Relaxed point defects in Ni3Si2 (Cmcm)

Each is one defect in a periodic cell, named by the atoms that it adds and removes. Nearby atoms may have rearranged, and its site needn't be the most stable one. Unless it was free, the lattice is the bulk crystal's, which may come from another functional.

One interstitial He atom (HeNi48Si32), relaxed in r2SCAN with the lattice free:
81
Lattice="6.0456 5.3637 6.8919 -6.0456 5.3637 6.8919 -6.0456 -5.3647 6.8927" pbc="T T T"
Si -1.434 -0.62 1.724
Ni -2.091 1.265 3.03
Ni -0.008 0.005 3.449
Ni -2.097 -1.261 3.861
Ni -0.008 2.483 3.909
Ni -3.87 -0.021 5.139
Ni -3.698 -2.698 5.171
Si -1.444 0.615 5.172
Ni -2.381 2.654 5.178
Ni 2.365 2.653 5.177
Ni -2.102 -1.264 6.477
Si -4.203 1.749 6.549
Ni -0.008 2.517 6.475
Ni -3.972 4.103 6.48
Ni 3.955 4.104 6.48
Ni -0.008 -0.001 6.892
Ni 6.038 5.364 6.892
Si -4.203 -1.75 7.236
Si -1.848 3.649 7.193
Si 1.831 3.65 7.192
Ni -2.102 1.263 7.308
Ni -6.053 2.815 7.336
Si -6.054 -3.693 8.613
Si -1.444 -0.616 8.613
Ni -3.87 0.02 8.646
Si -0.008 1.652 8.599
Ni -3.698 2.697 8.613
Ni -0.008 4.105 8.63
Si -4.628 4.743 8.616
Ni -2.203 5.395 8.605
Ni 2.186 5.396 8.605
Si -0.008 6.363 8.62
Ni -6.054 -1.3 8.75
Si -6.055 1.01 8.801
Ni -2.097 1.26 9.924
Ni -3.97 6.629 9.921
Ni -6.053 2.891 9.952
Si -1.866 3.628 10.015
Si 1.851 3.627 10.014
Si -7.899 -1.723 10.067
Si -4.208 -1.724 10.067
Ni -0.008 -0.006 10.336
Si -1.854 7.086 10.609
Si 1.838 7.087 10.61
Si -7.912 1.734 10.661
Si -4.195 1.736 10.663
Ni -0.008 2.472 10.725
Ni -2.091 -1.266 10.755
Ni -3.964 4.103 10.754
Si -0.009 4.353 11.875
Ni -0.008 6.663 11.927
Ni -6.054 1.257 12.047
Ni -2.192 5.343 12.031
Si -6.054 -1 12.057
Ni -8.248 -0.032 12.071
Ni -3.86 -0.033 12.071
Si -1.434 0.619 12.06
Ni -2.364 2.666 12.064
Si -6.054 3.711 12.078
Si -4.619 5.979 12.063
Si -0.008 9.056 12.063
Ni -0.008 2.548 13.341
Ni -3.96 4.099 13.37
Si -1.859 7.114 13.44
Si -7.893 1.714 13.483
Si -4.215 1.713 13.484
He -0.01 5.363 13.784
Si -1.859 3.612 14.129
Ni -10.017 1.259 14.196
Ni -2.09 1.259 14.196
Ni -6.054 2.846 14.202
Ni -3.96 6.627 14.199
Ni -8.426 2.709 15.499
Ni -3.681 2.709 15.499
Si -4.619 4.747 15.505
Ni -2.192 5.383 15.537
Ni -2.364 8.061 15.505
Ni -6.054 2.88 16.767
Ni -3.964 6.623 16.815
Ni -3.97 4.098 17.648
Si -4.628 5.983 18.952
